Relaxed structures from a DFT study of CH2C(C)CHO adsorbed on Ru(10-15)

They can include metastable forms and reference structures, such as a clean host or a free molecule. Learned potentials proposed many of the starting structures, and made any amorphous part.

A slab (C4H3ORu80), relaxed in rev-vdW-DF2 with the first 40 atoms held:
88
Lattice="12.5651 0 0 -1.1695 10.7792 0 0 0 22.5" pbc="T T F"
Ru 6.883 0.747 6
Ru 6.591 3.442 6
Ru 6.299 6.136 6
Ru 6.006 8.831 6
Ru 0.308 0.034 6.134
Ru 0.016 2.728 6.134
Ru -0.276 5.423 6.134
Ru -0.569 8.118 6.134
Ru 4.544 1.856 6.804
Ru 4.252 4.551 6.804
Ru 3.96 7.246 6.804
Ru 3.667 9.941 6.804
Ru 10.535 1.143 6.937
Ru 10.242 3.838 6.937
Ru 9.95 6.533 6.937
Ru 9.657 9.227 6.937
Ru 2.498 0.271 7.607
Ru 2.205 2.966 7.607
Ru 1.913 5.661 7.607
Ru 1.621 8.355 7.607
Ru 8.196 2.252 7.741
Ru 7.903 4.947 7.741
Ru 7.611 7.642 7.741
Ru 7.318 10.337 7.741
Ru 0.159 1.381 8.411
Ru -0.134 4.075 8.411
Ru -0.426 6.77 8.411
Ru -0.718 9.465 8.411
Ru 6.149 0.667 8.544
Ru 5.857 3.362 8.544
Ru 5.564 6.057 8.544
Ru 5.272 8.752 8.544
Ru 10.385 2.49 9.214
Ru 10.092 5.185 9.214
Ru 9.8 7.88 9.214
Ru 9.508 10.574 9.214
Ru 3.81 1.777 9.348
Ru 3.518 4.471 9.348
Ru 3.225 7.166 9.348
Ru 2.933 9.861 9.348
Ru 8.325 0.901 9.995
Ru 8.052 3.599 10.018
Ru 7.765 6.295 10.008
Ru 7.467 8.989 10.015
Ru 1.767 0.195 10.122
Ru 1.475 2.883 10.116
Ru 1.184 5.582 10.118
Ru 0.894 8.277 10.111
Ru 6.006 2.009 10.801
Ru 5.702 4.716 10.796
Ru 5.412 7.396 10.798
Ru 5.132 10.106 10.803
Ru 11.384 6.687 10.94
Ru 12.004 1.314 10.952
Ru 11.683 3.984 10.952
Ru 11.089 9.398 10.951
Ru 3.925 0.423 11.641
Ru 3.641 3.127 11.644
Ru 3.347 5.821 11.638
Ru 3.061 8.505 11.64
Ru 9.645 2.451 11.734
Ru 9.335 5.096 11.737
Ru 9.042 7.798 11.74
Ru 8.776 10.436 11.738
Ru 1.63 1.527 12.334
Ru 1.314 4.251 12.326
Ru 0.993 6.928 12.319
Ru 0.7 9.615 12.335
Ru 7.231 3.545 12.477
Ru 6.972 6.209 12.472
Ru 6.654 8.868 12.478
Ru 7.512 0.814 12.599
Ru 11.903 2.691 13.147
Ru 11.618 5.382 13.087
Ru 11.305 8.027 13.092
Ru 11.08 10.716 13.132
C 9.42 0.99 13.194
Ru 5.309 1.944 13.236
Ru 5.018 4.641 13.235
Ru 4.73 7.323 13.237
Ru 4.43 10.017 13.234
C 10.345 1.077 14.316
C 10.653 2.433 14.804
H 9.818 3.146 14.916
H 9.249 9.768 14.86
C 9.843 10.689 14.86
O 11.851 2.712 15.269
H 11.617 0.087 15.758

A slab (C4H3ORu80), relaxed in rev-vdW-DF2 with the first 40 atoms held:
88
Lattice="12.5651 0 0 -1.1695 10.7792 0 0 0 22.5" pbc="T T F"
Ru 6.883 0.747 6
Ru 6.591 3.442 6
Ru 6.299 6.136 6
Ru 6.006 8.831 6
Ru 0.308 0.034 6.134
Ru 0.016 2.728 6.134
Ru -0.276 5.423 6.134
Ru -0.569 8.118 6.134
Ru 4.544 1.856 6.804
Ru 4.252 4.551 6.804
Ru 3.96 7.246 6.804
Ru 3.667 9.941 6.804
Ru 10.535 1.143 6.937
Ru 10.242 3.838 6.937
Ru 9.95 6.533 6.937
Ru 9.657 9.227 6.937
Ru 2.498 0.271 7.607
Ru 2.205 2.966 7.607
Ru 1.913 5.661 7.607
Ru 1.621 8.355 7.607
Ru 8.196 2.252 7.741
Ru 7.903 4.947 7.741
Ru 7.611 7.642 7.741
Ru 7.318 10.337 7.741
Ru 0.159 1.381 8.411
Ru -0.134 4.075 8.411
Ru -0.426 6.77 8.411
Ru -0.718 9.465 8.411
Ru 6.149 0.667 8.544
Ru 5.857 3.362 8.544
Ru 5.564 6.057 8.544
Ru 5.272 8.752 8.544
Ru 10.385 2.49 9.214
Ru 10.092 5.185 9.214
Ru 9.8 7.88 9.214
Ru 9.508 10.574 9.214
Ru 3.81 1.777 9.348
Ru 3.518 4.471 9.348
Ru 3.225 7.166 9.348
Ru 2.933 9.861 9.348
Ru 8.337 0.898 10.011
Ru 8.035 3.605 10.005
Ru 7.768 6.283 10.019
Ru 7.47 8.982 10.006
Ru 1.767 0.192 10.12
Ru 1.474 2.895 10.123
Ru 1.181 5.576 10.114
Ru 0.891 8.28 10.113
Ru 6.008 2.022 10.804
Ru 5.716 4.704 10.8
Ru 5.408 7.409 10.798
Ru 5.119 10.089 10.796
Ru 11.39 6.69 10.94
Ru 11.089 9.389 10.941
Ru 11.965 1.317 10.959
Ru 11.711 3.995 10.959
Ru 3.926 0.422 11.645
Ru 3.639 3.116 11.639
Ru 3.346 5.818 11.642
Ru 3.056 8.513 11.635
Ru 9.642 2.35 11.695
Ru 9.041 7.788 11.733
Ru 8.745 10.479 11.72
Ru 9.365 5.12 11.793
Ru 1.591 1.538 12.332
Ru 1.303 4.239 12.347
Ru 1.011 6.927 12.324
Ru 0.685 9.626 12.33
Ru 7.527 0.78 12.472
Ru 6.939 6.239 12.481
Ru 6.68 8.901 12.471
Ru 7.25 3.497 12.604
Ru 11.69 5.439 13.135
Ru 11.301 8.079 13.079
Ru 11.025 10.747 13.093
Ru 5.311 1.932 13.236
Ru 11.859 2.598 13.189
C 9.173 3.633 13.231
Ru 5.025 4.634 13.232
Ru 4.726 7.326 13.234
Ru 4.434 10.016 13.235
C 10.063 3.307 14.358
H 9.723 1.149 14.45
C 10.418 1.949 14.718
O 10.689 5.611 14.861
C 10.874 4.316 15.01
H 10.928 1.817 15.679
H 11.538 3.991 15.826

A slab (C4H3ORu80), relaxed in rev-vdW-DF2 with the first 40 atoms held:
88
Lattice="12.5651 0 0 -1.1695 10.7792 0 0 0 22.5" pbc="T T F"
Ru 6.883 0.747 6
Ru 6.591 3.442 6
Ru 6.299 6.136 6
Ru 6.006 8.831 6
Ru 0.308 0.034 6.134
Ru 0.016 2.728 6.134
Ru -0.276 5.423 6.134
Ru -0.569 8.118 6.134
Ru 4.544 1.856 6.804
Ru 4.252 4.551 6.804
Ru 3.96 7.246 6.804
Ru 3.667 9.941 6.804
Ru 10.535 1.143 6.937
Ru 10.242 3.838 6.937
Ru 9.95 6.533 6.937
Ru 9.657 9.227 6.937
Ru 2.498 0.271 7.607
Ru 2.205 2.966 7.607
Ru 1.913 5.661 7.607
Ru 1.621 8.355 7.607
Ru 8.196 2.252 7.741
Ru 7.903 4.947 7.741
Ru 7.611 7.642 7.741
Ru 7.318 10.337 7.741
Ru 0.159 1.381 8.411
Ru -0.134 4.075 8.411
Ru -0.426 6.77 8.411
Ru -0.718 9.465 8.411
Ru 6.149 0.667 8.544
Ru 5.857 3.362 8.544
Ru 5.564 6.057 8.544
Ru 5.272 8.752 8.544
Ru 10.385 2.49 9.214
Ru 10.092 5.185 9.214
Ru 9.8 7.88 9.214
Ru 9.508 10.574 9.214
Ru 3.81 1.777 9.348
Ru 3.518 4.471 9.348
Ru 3.225 7.166 9.348
Ru 2.933 9.861 9.348
Ru 8.327 0.896 9.995
Ru 8.048 3.603 10.026
Ru 7.757 6.298 10.006
Ru 7.472 8.998 10.02
Ru 1.77 0.189 10.11
Ru 1.473 2.89 10.112
Ru 1.185 5.581 10.119
Ru 0.892 8.277 10.115
Ru 6.004 2.023 10.809
Ru 5.709 4.713 10.807
Ru 5.411 7.396 10.802
Ru 5.129 10.09 10.793
Ru 11.677 3.992 10.938
Ru 11.384 6.695 10.933
Ru 11.087 9.392 10.949
Ru 11.998 1.31 10.956
Ru 3.929 0.422 11.639
Ru 3.634 3.13 11.639
Ru 3.349 5.813 11.645
Ru 3.046 8.5 11.639
Ru 9.657 2.464 11.695
Ru 9.344 5.122 11.71
Ru 9.039 7.803 11.74
Ru 8.781 10.464 11.794
Ru 1.633 1.538 12.318
Ru 1.266 4.218 12.347
Ru 0.988 6.915 12.321
Ru 0.702 9.628 12.328
Ru 7.288 3.519 12.543
Ru 6.962 6.224 12.47
Ru 6.656 8.859 12.482
Ru 7.458 0.801 12.569
Ru 11.6 5.374 13.086
Ru 11.31 8.035 13.086
Ru 11.1 10.746 13.127
C 9.332 1.048 13.165
Ru 5.265 1.926 13.24
Ru 11.938 2.628 13.162
Ru 4.999 4.644 13.239
Ru 4.72 7.318 13.235
Ru 4.418 10.009 13.231
C 9.968 1.806 14.228
O 8.245 3.514 14.445
C 11.244 1.326 14.768
C 9.307 2.944 14.831
H 11.272 0.198 14.906
H 11.61 1.793 15.694
H 9.759 3.335 15.761

A slab (C4H3ORu80), relaxed in rev-vdW-DF2 with the first 40 atoms held:
88
Lattice="12.5651 0 0 -1.1695 10.7792 0 0 0 22.5" pbc="T T F"
Ru 6.883 0.747 6
Ru 6.591 3.442 6
Ru 6.299 6.136 6
Ru 6.006 8.831 6
Ru 0.308 0.034 6.134
Ru 0.016 2.728 6.134
Ru -0.276 5.423 6.134
Ru -0.569 8.118 6.134
Ru 4.544 1.856 6.804
Ru 4.252 4.551 6.804
Ru 3.96 7.246 6.804
Ru 3.667 9.941 6.804
Ru 10.535 1.143 6.937
Ru 10.242 3.838 6.937
Ru 9.95 6.533 6.937
Ru 9.657 9.227 6.937
Ru 2.498 0.271 7.607
Ru 2.205 2.966 7.607
Ru 1.913 5.661 7.607
Ru 1.621 8.355 7.607
Ru 8.196 2.252 7.741
Ru 7.903 4.947 7.741
Ru 7.611 7.642 7.741
Ru 7.318 10.337 7.741
Ru 0.159 1.381 8.411
Ru -0.134 4.075 8.411
Ru -0.426 6.77 8.411
Ru -0.718 9.465 8.411
Ru 6.149 0.667 8.544
Ru 5.857 3.362 8.544
Ru 5.564 6.057 8.544
Ru 5.272 8.752 8.544
Ru 10.385 2.49 9.214
Ru 10.092 5.185 9.214
Ru 9.8 7.88 9.214
Ru 9.508 10.574 9.214
Ru 3.81 1.777 9.348
Ru 3.518 4.471 9.348
Ru 3.225 7.166 9.348
Ru 2.933 9.861 9.348
Ru 8.34 0.904 9.999
Ru 8.052 3.598 10.005
Ru 7.76 6.294 10.01
Ru 7.473 8.987 10.008
Ru 1.765 0.18 10.105
Ru 1.479 2.886 10.116
Ru 1.188 5.583 10.118
Ru 0.885 8.282 10.117
Ru 5.998 2.006 10.788
Ru 5.707 4.711 10.794
Ru 5.416 7.41 10.797
Ru 5.127 10.091 10.802
Ru 11.985 1.298 10.934
Ru 11.711 4 10.916
Ru 11.393 6.682 10.941
Ru 11.088 9.391 10.962
Ru 3.623 3.129 11.638
Ru 3.345 5.818 11.644
Ru 3.047 8.516 11.639
Ru 3.92 0.42 11.651
Ru 9.038 7.79 11.739
Ru 8.746 10.483 11.716
Ru 9.622 2.423 11.808
Ru 9.348 5.102 11.777
Ru 1.645 1.513 12.303
Ru 1.298 4.236 12.333
Ru 1.028 6.942 12.322
Ru 0.675 9.62 12.336
Ru 7.527 0.779 12.473
Ru 7.212 3.518 12.493
Ru 6.941 6.231 12.472
Ru 6.681 8.898 12.472
Ru 12.147 0.004 13.114
Ru 11.958 2.659 13.098
Ru 11.585 5.36 13.106
Ru 11.317 8.015 13.088
Ru 5.269 1.914 13.229
Ru 4.974 4.65 13.234
Ru 4.725 7.333 13.227
Ru 4.428 10.021 13.23
C 10.196 3.824 13.359
C 9.271 3.019 14.157
O 11.004 1.406 14.519
C 7.942 3.53 14.517
C 9.735 1.74 14.598
H 7.973 4.57 14.868
H 9.075 1.059 15.155
H 7.386 2.888 15.216

A slab (C4H3ORu80), relaxed in rev-vdW-DF2 with the first 40 atoms held:
88
Lattice="12.5651 0 0 -1.1695 10.7792 0 0 0 22.5" pbc="T T F"
Ru 6.883 0.747 6
Ru 6.591 3.442 6
Ru 6.299 6.136 6
Ru 6.006 8.831 6
Ru 0.308 0.034 6.134
Ru 0.016 2.728 6.134
Ru -0.276 5.423 6.134
Ru -0.569 8.118 6.134
Ru 4.544 1.856 6.804
Ru 4.252 4.551 6.804
Ru 3.96 7.246 6.804
Ru 3.667 9.941 6.804
Ru 10.535 1.143 6.937
Ru 10.242 3.838 6.937
Ru 9.95 6.533 6.937
Ru 9.657 9.227 6.937
Ru 2.498 0.271 7.607
Ru 2.205 2.966 7.607
Ru 1.913 5.661 7.607
Ru 1.621 8.355 7.607
Ru 8.196 2.252 7.741
Ru 7.903 4.947 7.741
Ru 7.611 7.642 7.741
Ru 7.318 10.337 7.741
Ru 0.159 1.381 8.411
Ru -0.134 4.075 8.411
Ru -0.426 6.77 8.411
Ru -0.718 9.465 8.411
Ru 6.149 0.667 8.544
Ru 5.857 3.362 8.544
Ru 5.564 6.057 8.544
Ru 5.272 8.752 8.544
Ru 10.385 2.49 9.214
Ru 10.092 5.185 9.214
Ru 9.8 7.88 9.214
Ru 9.508 10.574 9.214
Ru 3.81 1.777 9.348
Ru 3.518 4.471 9.348
Ru 3.225 7.166 9.348
Ru 2.933 9.861 9.348
Ru 8.35 0.903 10.008
Ru 8.047 3.599 9.999
Ru 7.759 6.293 10.005
Ru 7.468 8.988 10.01
Ru 1.762 0.197 10.117
Ru 1.473 2.875 10.105
Ru 1.187 5.581 10.116
Ru 0.896 8.278 10.118
Ru 6.004 2.006 10.803
Ru 5.705 4.701 10.788
Ru 5.414 7.406 10.794
Ru 5.124 10.104 10.797
Ru 11.693 3.993 10.934
Ru 11.419 6.695 10.916
Ru 11.101 9.377 10.941
Ru 11.966 1.306 10.962
Ru 3.924 0.432 11.639
Ru 3.33 5.824 11.638
Ru 3.053 8.513 11.644
Ru 9.623 2.399 11.716
Ru 3.628 3.115 11.651
Ru 8.746 10.485 11.739
Ru 9.33 5.117 11.806
Ru 9.056 7.797 11.778
Ru 1.553 1.535 12.336
Ru 1.352 4.208 12.303
Ru 1.006 6.93 12.333
Ru 0.736 9.636 12.322
Ru 7.559 0.814 12.472
Ru 7.235 3.474 12.473
Ru 6.919 6.213 12.492
Ru 6.648 8.926 12.472
Ru 11.854 2.699 13.114
Ru 11.666 5.353 13.098
Ru 11.292 8.054 13.106
Ru 11.024 10.709 13.088
Ru 5.306 1.936 13.23
Ru 4.976 4.609 13.229
Ru 4.682 7.345 13.234
Ru 4.432 10.028 13.227
C 9.902 6.518 13.358
C 8.978 5.711 14.158
O 10.712 4.1 14.519
C 7.648 6.22 14.516
C 9.443 4.433 14.599
H 7.678 7.257 14.872
H 8.784 3.753 15.157
H 7.093 5.574 15.213
